Relaxed point defects in KCuO (I4/mmm)

Each is one defect in a periodic cell, named by the atoms that it adds and removes. Nearby atoms may have rearranged, and its site needn't be the most stable one. Unless it was free, the lattice is the bulk crystal's, which may come from another functional.

O in place of one K atom (Cu16K15O17, charge -1, atomic moments summing to 1.8 μB), relaxed in r2SCAN:
48
Lattice="9.248 0 -5.4856 0 -9.248 -5.4856 0 9.248 -5.4856" pbc="T T T"
K 9.244 2.859 -13.808
K 6.323 0.021 -13.732
O 9.09 -6.813 -11.004
K 7.632 -4.646 -10.98
O 9.054 -2.44 -10.98
K 4.557 -1.721 -11.016
Cu 7.782 -1.159 -11.005
O 2.506 -0.024 -10.997
O 6.493 0.138 -11
Cu 7.826 1.38 -11.002
O 9.16 2.614 -11.006
K 7.293 4.614 -10.99
O 9.184 6.626 -10.992
K 4.424 2.095 -10.938
O 4.783 4.981 -9.713
Cu 3.411 5.765 -8.542
O 2.039 -4.631 -8.418
Cu 3.325 -3.354 -8.373
Cu 5.894 5.877 -8.402
Cu 3.313 -5.912 -8.329
Cu 5.89 -5.924 -8.273
O 7.186 -4.639 -8.283
Cu 5.9 -3.345 -8.321
O 4.61 -2.056 -8.323
K 6.35 -0.013 -8.253
O 4.593 -7.208 -8.227
K 0.059 -2.918 -8.171
K 2.833 -0.031 -8.246
Cu 5.908 3.3 -8.168
O 2.064 4.581 -8.209
O 7.203 4.611 -8.183
O 4.591 7.199 -8.23
O 4.608 1.998 -8.149
Cu 3.283 3.242 -8.098
K 4.457 -1.926 -5.59
Cu 1.172 -8.032 -5.512
Cu 7.852 -1.387 -5.492
Cu 1.14 -1.222 -5.482
O 6.527 -0.14 -5.497
O 2.478 0.013 -5.495
Cu 7.818 1.153 -5.51
Cu 1.195 1.318 -5.512
K 4.567 1.701 -5.463
K 1.666 4.611 -5.547
Cu 1.214 7.927 -5.506
K 0.006 -2.935 -2.83
K 2.835 0.009 -2.757
K 0.03 2.887 -2.709

O in place of one K atom (Cu16K15O17, charge -3), relaxed in r2SCAN:
48
Lattice="9.248 0 -5.4856 0 -9.248 -5.4856 0 9.248 -5.4856" pbc="T T T"
K 6.403 0.062 -13.706
K 7.655 -4.596 -10.952
O 6.55 0.139 -10.952
Cu 7.879 1.394 -10.972
K 4.35 1.89 -11.042
O 9.206 2.64 -10.991
K 7.413 4.605 -10.973
O 8.987 -6.797 -10.902
O 9.128 -2.418 -10.915
K 4.591 -1.736 -10.947
Cu 7.843 -1.149 -10.932
O 9.129 6.6 -10.933
O 2.522 -0.154 -10.835
O 2.093 -4.424 -8.35
O 4.797 -7.116 -8.274
Cu 6 -5.793 -8.264
Cu 3.43 -3.249 -8.291
K 0.07 2.92 -8.332
O 7.307 -4.498 -8.235
Cu 6.02 -3.209 -8.24
O 4.721 -1.934 -8.229
K 2.861 0.031 -8.231
K 6.414 0.097 -8.203
O 4.632 2.092 -8.202
Cu 5.919 3.384 -8.201
O 7.212 4.673 -8.201
Cu 3.365 5.95 -8.153
Cu 5.938 5.968 -8.21
O 4.646 7.248 -8.222
Cu 3.317 -5.87 -8.132
K 0.062 -2.824 -8.142
Cu 3.353 3.393 -8.142
O 2.078 4.679 -8.067
O 2.217 -7.095 -7.032
Cu 1.201 -8.007 -5.557
K 4.443 -1.882 -5.497
Cu 7.796 -1.408 -5.463
Cu 1.201 -1.183 -5.461
O 6.471 -0.151 -5.474
O 2.539 0.057 -5.499
Cu 1.24 1.348 -5.506
Cu 7.787 1.138 -5.446
K 4.59 1.804 -5.425
K 1.726 4.65 -5.426
Cu 1.171 7.909 -5.398
K 0.097 -2.809 -2.745
K 2.87 0.052 -2.7
K 0.12 3 -2.583

O in place of one K atom (Cu16K15O17, charge -2, atomic moments summing to 0.9 μB), relaxed in r2SCAN:
48
Lattice="9.248 0 -5.4856 0 -9.248 -5.4856 0 9.248 -5.4856" pbc="T T T"
K 6.381 0.055 -13.699
K 7.664 -4.597 -10.953
O 6.549 0.143 -10.955
Cu 7.877 1.396 -10.974
K 4.414 1.906 -11.004
O 9.203 2.639 -10.993
K 7.41 4.613 -10.958
O 9.013 -6.818 -10.897
O 9.125 -2.414 -10.934
K 4.591 -1.726 -10.95
Cu 7.841 -1.145 -10.948
O 9.141 6.619 -10.938
O 2.499 -0.113 -10.84
O 2.109 -4.472 -8.386
O 4.754 -7.113 -8.291
Cu 5.981 -5.805 -8.271
Cu 3.425 -3.269 -8.291
K 0.079 2.943 -8.312
O 7.282 -4.519 -8.23
Cu 5.999 -3.226 -8.222
O 4.698 -1.953 -8.213
K 2.879 0.043 -8.211
K 6.409 0.085 -8.209
O 4.633 2.091 -8.198
Cu 5.923 3.381 -8.191
O 7.214 4.669 -8.192
Cu 3.365 5.952 -8.153
Cu 5.938 5.966 -8.197
O 4.647 7.25 -8.208
Cu 3.304 -5.893 -8.12
K 0.065 -2.858 -8.134
Cu 3.356 3.394 -8.15
O 2.08 4.68 -8.086
O 2.254 -7.034 -6.969
Cu 1.239 -7.958 -5.606
K 4.439 -1.884 -5.471
Cu 7.801 -1.402 -5.466
Cu 1.198 -1.181 -5.464
O 6.481 -0.145 -5.47
O 2.535 0.058 -5.489
Cu 1.24 1.35 -5.503
K 4.588 1.796 -5.453
K 1.711 4.649 -5.463
Cu 7.795 1.132 -5.44
Cu 1.172 7.924 -5.402
K 0.089 -2.822 -2.769
K 2.876 0.054 -2.701
K 0.097 2.984 -2.613

O in place of one Cu atom (Cu15K16O17, charge +1), loosely relaxed in r2SCAN:
48
Lattice="9.248 0 -5.4856 0 -9.248 -5.4856 0 9.248 -5.4856" pbc="T T T"
K 9.245 -2.907 -13.693
K 6.357 -0.002 -13.686
Cu 8.408 -8.228 -10.972
O 8.837 -6.316 -10.98
K 7.233 -4.4 -10.975
K 4.718 -1.909 -10.969
Cu 7.982 -1.245 -10.968
O 2.684 -0.362 -10.975
O 6.674 0.016 -10.965
Cu 7.953 1.304 -10.973
K 4.412 1.652 -10.97
K 7.449 4.55 -10.979
O 9.209 6.586 -10.968
Cu 8.06 7.967 -10.968
Cu 3.342 -5.909 -8.254
K 2.796 -0.003 -8.305
K 0.026 2.837 -8.289
Cu 5.905 3.317 -8.25
O 7.18 4.609 -8.257
Cu 3.34 5.91 -8.263
Cu 5.906 5.901 -8.29
O 4.63 7.187 -8.278
O 4.609 -7.208 -8.231
Cu 5.901 -5.931 -8.209
O 2.06 -4.625 -8.225
O 7.179 -4.642 -8.217
Cu 3.339 -3.336 -8.193
Cu 5.906 -3.349 -8.171
K 9.245 -2.91 -8.242
O 4.631 -2.059 -8.181
K 6.359 -0.002 -8.245
O 4.614 2.04 -8.218
Cu 3.345 3.337 -8.195
O 2.063 4.62 -8.223
O 0.763 -7.252 -5.496
K 1.75 -4.664 -5.483
O 0.003 -2.543 -5.481
K 4.645 -1.724 -5.487
Cu 1.314 -1.285 -5.482
O 2.592 0.005 -5.488
O 6.845 0.062 -5.476
Cu 1.31 1.288 -5.488
K 4.688 1.737 -5.482
O 0.015 2.559 -5.491
K 1.784 4.605 -5.481
Cu 1.245 7.91 -5.484
K 2.793 -0.001 -2.669
K 0.026 2.838 -2.693

K in place of one O atom (Cu16K17O15, charge +1), loosely relaxed in r2SCAN:
48
Lattice="9.248 0 -5.4856 0 -9.248 -5.4856 0 9.248 -5.4856" pbc="T T T"
K 6.581 0.002 -13.797
K 4.243 -0.044 -11.747
K 7.565 -4.678 -10.95
O 9.192 -2.575 -10.988
Cu 7.904 -1.288 -10.962
Cu 7.913 1.298 -10.964
O 9.2 2.585 -10.991
K 7.549 4.678 -10.953
O 9.238 6.689 -10.99
O 6.631 0.01 -10.938
K 4.771 -2.843 -10.85
K 4.791 2.737 -10.836
K 0.013 -2.829 -8.256
K 2.911 -0.001 -8.291
K 0.013 2.832 -8.257
Cu 3.29 -6 -8.179
Cu 5.871 -6.004 -8.222
O 2.021 -4.694 -8.199
O 7.16 -4.717 -8.213
K 9.181 -2.855 -8.23
O 4.605 -2.13 -8.187
K 6.316 -0.003 -8.237
O 4.608 2.129 -8.166
K 9.182 2.857 -8.234
O 2.02 4.691 -8.203
O 7.166 4.714 -8.205
Cu 3.289 5.997 -8.198
Cu 5.878 6.001 -8.237
O 4.575 -7.306 -8.101
Cu 3.309 -3.414 -8.132
Cu 5.887 -3.426 -8.104
Cu 3.311 3.414 -8.128
Cu 5.889 3.427 -8.09
O 4.578 7.297 -8.129
O 2.512 0.001 -5.674
Cu 1.225 -1.29 -5.615
Cu 1.23 1.298 -5.618
Cu 1.201 -8.118 -5.529
O -0.001 -6.689 -5.506
K 1.687 -4.625 -5.461
K 4.588 -1.724 -5.468
Cu 7.93 -1.29 -5.534
O 6.645 0.004 -5.529
Cu 7.936 1.293 -5.537
K 4.592 1.725 -5.453
K 1.673 4.629 -5.462
Cu 1.194 8.119 -5.53
K 2.471 0.005 -3.039

Cu in place of one O atom (Cu17K16O15, charge -1), relaxed in r2SCAN:
48
Lattice="9.248 0 -5.4856 0 -9.248 -5.4856 0 9.248 -5.4856" pbc="T T T"
K 6.675 0 -13.804
Cu 2.354 0.016 -11.449
K 4.812 -1.891 -11.095
K 4.819 1.894 -11.094
Cu 8.028 -1.295 -10.95
O 6.746 0 -11.034
Cu 8.029 1.293 -10.951
O 8.986 -6.61 -10.888
K 7.43 -4.548 -10.922
K 7.431 4.548 -10.92
O 8.991 6.607 -10.893
Cu 0.703 -1.13 -10.322
Cu 0.693 1.124 -10.314
O 4.828 -7.141 -8.372
O 4.635 -2.057 -8.369
O 4.636 2.056 -8.364
O 4.827 7.141 -8.374
Cu 3.467 -5.923 -8.267
Cu 6.055 -5.818 -8.278
Cu 3.379 -3.374 -8.279
K 2.947 0.001 -8.257
K 6.37 -0.001 -8.322
Cu 3.38 3.373 -8.279
Cu 6.054 5.818 -8.279
Cu 3.468 5.922 -8.27
O 2.123 -4.693 -8.167
O 7.311 -4.502 -8.163
Cu 5.984 -3.268 -8.238
Cu 5.985 3.267 -8.233
O 7.311 4.502 -8.163
O 2.123 4.692 -8.171
K 0.031 -2.99 -8.105
K 0.032 2.99 -8.103
O 2.581 -0.003 -5.673
K 4.572 -1.871 -5.621
Cu 7.686 -1.353 -5.568
O 6.447 -0.002 -5.637
Cu 7.681 1.353 -5.57
K 4.57 1.868 -5.62
Cu 1.317 -1.307 -5.534
Cu 1.317 1.302 -5.535
K 1.702 -4.776 -5.435
O 0.047 -2.605 -5.395
O 0.049 2.602 -5.396
K 1.705 4.769 -5.435
K 3.34 0 -3.22
K 0.14 -2.668 -2.619
K 0.14 2.668 -2.615

One interstitial K atom (Cu40K41O40, charge +1), relaxed in r2SCAN:
121
Lattice="9.248 -9.248 5.4856 -9.248 0 10.9713 -4.624 -13.872 2.7428" pbc="T T T"
Cu -3.335 -12.587 2.748
K -2.865 -9.237 2.749
K -0.011 -6.397 2.741
Cu 3.335 -5.909 2.741
O -2.045 -4.617 2.737
O 2.046 -4.621 2.741
K 0 -2.858 2.749
Cu -1.291 -17.204 5.475
O -0.005 -15.911 5.476
K -1.768 -13.87 5.496
K 1.77 -13.871 5.467
O 0.008 -11.828 5.493
K -4.597 -11.045 5.487
K 4.625 -11.014 5.471
Cu -1.282 -10.543 5.502
Cu 1.295 -10.534 5.496
Cu 7.959 -10.536 5.487
O -2.57 -9.257 5.495
O 6.67 -9.25 5.484
O 2.586 -9.25 5.484
Cu -1.278 -7.973 5.492
Cu 1.293 -7.966 5.493
K -4.612 -7.49 5.475
K 4.636 -7.472 5.483
O 0.004 -6.676 5.49
K -1.789 -4.655 5.47
K 1.8 -4.657 5.472
K -4.642 -1.784 5.466
Cu 3.337 -21.833 8.229
O 4.627 -20.547 8.23
K 2.864 -18.502 8.22
O 4.619 -16.438 8.217
K 0.025 -15.671 8.211
Cu 3.324 -15.158 8.219
Cu 5.906 -15.147 8.223
O 2.033 -13.87 8.217
Cu 3.331 -12.589 8.21
Cu 5.909 -12.585 8.227
K 0.028 -12.074 8.221
O 4.62 -11.3 8.215
K -6.433 -9.253 8.217
K 6.417 -9.277 8.23
K -2.848 -9.238 8.219
K 2.874 -9.246 8.224
O -4.671 -7.247 8.225
K 0.014 -6.492 8.221
Cu -5.957 -5.954 8.217
Cu -3.385 -5.961 8.21
O -7.249 -4.667 8.214
O -2.097 -4.683 8.214
Cu -5.961 -3.383 8.209
Cu -3.375 -3.377 8.209
O -4.68 -2.099 8.214
O -4.613 -16.45 8.288
Cu -5.912 -15.175 8.281
Cu -3.317 -15.17 8.275
O -7.196 -13.884 8.297
O -2.043 -13.87 8.295
Cu -5.925 -12.584 8.27
Cu -3.324 -12.577 8.284
O -4.627 -11.308 8.29
Cu -1.243 -17.251 10.948
O 0.06 -21.115 10.971
Cu -1.224 -19.828 10.962
Cu 1.353 -19.832 10.968
O -2.52 -18.556 10.958
O 2.636 -18.542 10.961
Cu 1.344 -17.263 10.957
K -4.62 -17.05 10.962
O 0.063 -15.976 10.953
K -11.119 -13.862 10.972
K -7.802 -13.873 10.968
K -4.627 -13.868 10.964
K -1.443 -13.878 10.966
K 1.868 -13.882 10.957
O -9.305 -11.774 10.983
O 0.054 -11.775 10.964
K -4.626 -10.695 10.966
Cu -10.582 -10.486 10.982
Cu -8.001 -10.496 10.981
Cu -1.252 -10.498 10.963
Cu 1.331 -10.487 10.954
O -6.723 -9.192 10.976
O -2.529 -9.191 10.968
O 2.617 -9.202 10.968
Cu -8.009 -7.912 10.972
Cu -1.239 -7.916 10.965
Cu 1.323 -7.916 10.964
K -4.633 -7.378 10.97
O -9.298 -6.629 10.965
O 0.039 -6.623 10.96
K -7.496 -4.621 10.969
O -9.25 -2.576 10.977
Cu -7.961 -1.289 10.986
O -4.631 -16.436 13.633
Cu -3.333 -15.16 13.649
O -7.201 -13.859 13.644
O -2.053 -13.867 13.633
Cu -3.329 -12.569 13.644
O -4.622 -11.288 13.639
K 0.002 -21.312 13.71
K -6.409 -18.508 13.716
K -2.816 -18.49 13.717
K -9.274 -15.668 13.713
K -0.005 -15.683 13.712
Cu -5.925 -15.158 13.65
O -11.29 -13.875 13.719
Cu -5.923 -12.56 13.661
K -9.281 -12.068 13.728
K 0.013 -12.086 13.721
K -6.422 -9.216 13.725
K -2.829 -9.216 13.72
O -4.626 -7.201 13.71
Cu -3.34 -5.908 13.719
O -6.679 -18.488 16.449
Cu -7.966 -17.201 16.449
K -4.648 -16.702 16.441
K -1.793 -13.85 16.443
K -4.633 -20.254 16.459
O -2.626 -18.453 16.461
Cu -1.337 -17.166 16.454

One interstitial Cu atom (Cu41K40O40, charge +1), relaxed in r2SCAN:
121
Lattice="9.248 -9.248 5.4856 -9.248 0 10.9713 -4.624 -13.872 2.7428" pbc="T T T"
K 0.031 -6.371 2.647
K -2.843 -9.235 2.716
O 2.075 -4.607 2.705
Cu -3.311 -5.901 2.763
O -2.006 -4.627 2.77
K 0.023 -2.835 2.755
Cu 1.352 -7.995 5.265
O 0.072 -6.69 5.304
O 2.634 -9.271 5.432
Cu -1.246 -7.95 5.395
K 1.827 -4.595 5.427
Cu -1.279 -17.178 5.48
O -0.019 -15.862 5.533
K -1.792 -13.83 5.495
K 1.776 -13.829 5.515
O 0.008 -11.8 5.505
K -4.598 -11.014 5.476
K 4.668 -11.045 5.494
Cu -1.269 -10.504 5.509
Cu 1.316 -10.531 5.486
O -2.553 -9.213 5.483
O 6.682 -9.247 5.494
K -4.613 -7.474 5.485
K 4.663 -7.474 5.472
K -1.707 -4.673 5.508
K -4.634 -1.772 5.511
Cu 1.258 -17.142 5.689
K 0.609 -6.878 7.873
Cu 3.336 -21.82 8.215
O 4.61 -20.515 8.199
Cu 3.356 -15.141 8.249
O -2.052 -13.875 8.243
O 2.07 -13.85 8.246
Cu -5.921 -12.613 8.243
Cu -3.349 -12.598 8.232
K 0.007 -12.11 8.23
O -4.641 -11.316 8.217
K -6.43 -9.29 8.234
K -2.883 -9.274 8.218
K 2.991 -9.309 8.186
K 6.477 -9.27 8.24
O -4.694 -7.246 8.226
Cu -5.958 -5.936 8.226
O -7.212 -4.618 8.223
Cu -5.89 -3.372 8.248
K 2.878 -18.464 8.304
O -4.616 -16.469 8.28
O 4.645 -16.43 8.251
K 0.005 -15.604 8.27
Cu -5.915 -15.19 8.282
Cu -3.338 -15.166 8.267
O -7.209 -13.904 8.266
Cu 3.372 -12.577 8.257
Cu 5.957 -12.588 8.264
O 4.674 -11.301 8.264
Cu -3.386 -6.002 8.286
O -2.018 -4.752 8.341
Cu -3.329 -3.429 8.33
O -4.569 -2.112 8.275
Cu -1.281 -5.909 9.589
O -2.524 -18.561 10.935
K -11.015 -13.882 10.944
O -9.284 -11.828 10.946
Cu -10.568 -10.534 10.926
Cu 1.264 -10.498 10.933
O 2.519 -9.174 10.915
Cu -7.968 -7.972 10.938
Cu -1.387 -7.999 10.926
Cu 1.191 -7.942 10.868
O -9.25 -6.677 10.92
O -0.134 -6.636 10.852
O 0.083 -21.102 10.959
Cu -1.171 -19.787 10.956
Cu 1.358 -19.801 10.972
O 2.607 -18.481 11.007
Cu -1.268 -17.236 10.951
Cu 1.298 -17.212 11.007
K -4.576 -16.792 11.005
O 0 -15.932 10.983
K -7.485 -13.862 10.989
K -1.768 -13.881 10.98
K 1.776 -13.876 10.971
O 0.018 -11.823 10.969
K -4.658 -11.064 10.965
Cu -1.299 -10.569 10.977
Cu -7.991 -10.541 10.951
O -6.688 -9.269 10.962
O -2.622 -9.317 10.99
K -4.648 -7.499 10.984
K -7.49 -4.617 10.961
O -9.228 -2.562 10.975
Cu -7.958 -1.255 10.953
K 0.01 -21.342 13.699
K -2.928 -18.443 13.674
O -4.689 -16.38 13.74
K -0.02 -15.641 13.701
Cu -3.358 -15.134 13.726
Cu -5.919 -15.031 13.722
O -2.052 -13.867 13.715
O -11.304 -13.826 13.684
O -7.234 -13.776 13.733
Cu -3.328 -12.567 13.705
Cu -12.599 -12.55 13.686
Cu -5.923 -12.51 13.732
K -0.001 -12.093 13.72
K -9.275 -12.007 13.714
O -4.599 -11.264 13.716
K -6.349 -9.229 13.672
K -2.843 -9.242 13.734
O -4.579 -7.167 13.705
Cu -5.875 -5.886 13.691
K -9.309 -15.507 13.754
Cu -3.314 -5.863 13.789
K -6.863 -17.885 14.05
K -4.675 -20.211 16.434
O -2.601 -18.486 16.403
Cu -1.297 -17.206 16.412
K -4.594 -16.663 16.509
K -1.758 -13.859 16.464
Cu -1.274 -10.529 16.456
O -6.679 -18.417 16.618

One Cu vacancy (Cu39K40O40, charge -1), relaxed in r2SCAN:
119
Lattice="9.248 -9.248 5.4856 -9.248 0 10.9713 -4.624 -13.872 2.7428" pbc="T T T"
K -2.967 -9.385 2.743
K -0.019 -6.419 2.741
Cu 3.32 -5.931 2.748
O -2.043 -4.624 2.743
K 0.009 -2.832 2.712
O 2.029 -4.645 2.752
K -1.824 -13.871 5.374
K -4.641 -11.071 5.379
Cu -1.299 -17.228 5.506
Cu 1.275 -17.219 5.486
O -0.013 -15.936 5.52
K 1.723 -13.88 5.466
O 0 -11.814 5.495
K 4.645 -11.029 5.477
Cu -1.284 -10.526 5.511
Cu 1.294 -10.531 5.496
O -2.582 -9.251 5.496
O 6.67 -9.263 5.482
O 2.589 -9.246 5.495
Cu -1.289 -7.968 5.492
Cu 1.294 -7.963 5.5
K -4.64 -7.522 5.475
K 4.661 -7.475 5.489
O 0 -6.678 5.494
K -1.763 -4.627 5.477
K 1.763 -4.634 5.483
K -4.635 -1.762 5.477
Cu 3.285 -21.765 8.224
O 4.388 -20.383 8.23
K 2.71 -18.428 8.233
O -4.622 -16.452 8.216
O 4.616 -16.436 8.233
K -0.018 -15.634 8.221
Cu -5.915 -15.167 8.212
Cu -3.333 -15.163 8.198
Cu 5.913 -15.159 8.237
Cu 3.33 -15.147 8.235
O -7.206 -13.881 8.222
O -2.049 -13.873 8.198
O 2.03 -13.868 8.229
Cu -5.916 -12.594 8.208
Cu -3.344 -12.59 8.193
Cu 3.326 -12.586 8.227
Cu 5.907 -12.59 8.236
K -0.015 -12.111 8.221
O -4.631 -11.303 8.205
O 4.618 -11.3 8.227
K -6.384 -9.261 8.228
K -2.866 -9.27 8.223
K 2.853 -9.253 8.239
K 6.41 -9.242 8.197
O -4.612 -7.211 8.23
K 0.004 -6.418 8.24
Cu -5.903 -5.923 8.225
Cu -3.315 -5.932 8.222
O -7.2 -4.642 8.219
O -2.023 -4.645 8.218
Cu -5.906 -3.354 8.195
Cu -3.321 -3.362 8.196
O -4.607 -2.078 8.175
Cu -10.531 -10.53 10.95
O -0.026 -21.076 10.986
Cu -1.31 -19.783 10.981
Cu 1.257 -19.778 11.005
O -2.601 -18.495 10.977
O 2.539 -18.483 11.018
Cu -1.32 -17.198 10.977
Cu 1.252 -17.199 10.998
K -4.633 -16.719 10.961
O -0.034 -15.907 10.971
K -7.522 -13.884 10.976
K -1.782 -13.86 10.956
K 1.76 -13.878 10.971
O -9.248 -11.819 10.965
O 0 -11.828 10.975
K -4.632 -11.023 10.961
Cu -7.961 -10.53 10.968
Cu -1.287 -10.539 10.983
Cu 1.288 -10.537 10.991
O -2.587 -9.26 10.978
O -6.665 -9.246 10.965
O 2.573 -9.248 10.993
Cu -10.541 -7.967 10.965
Cu -7.958 -7.959 10.956
Cu -1.301 -7.968 10.993
Cu 1.28 -7.964 11.002
K -4.625 -7.482 10.98
O -9.251 -6.674 10.964
O -0.013 -6.681 10.995
K -7.475 -4.591 10.972
O -9.25 -2.574 10.967
Cu -7.89 -1.32 10.972
K -11.069 -13.88 11.075
K -0.011 -21.366 13.724
K -6.38 -18.51 13.717
K -2.874 -18.516 13.726
O -4.613 -16.454 13.707
K -9.185 -15.791 13.706
K -0.008 -15.637 13.711
Cu -5.901 -15.163 13.704
Cu -3.333 -15.155 13.703
O -11.127 -14.097 13.707
O -7.199 -13.887 13.706
O -2.042 -13.869 13.693
Cu -5.92 -12.592 13.7
Cu -3.337 -12.586 13.688
K -9.385 -12.203 13.713
K 0.013 -12.082 13.738
O -4.63 -11.301 13.696
K -6.407 -9.268 13.716
K -2.839 -9.245 13.739
O -4.637 -7.217 13.713
Cu -3.347 -5.923 13.7
O -6.685 -18.503 16.418
O -2.581 -18.503 16.452
K -4.634 -16.764 16.47
K -1.769 -13.853 16.451
Cu -1.269 -10.522 16.452
K -4.631 -20.334 16.567
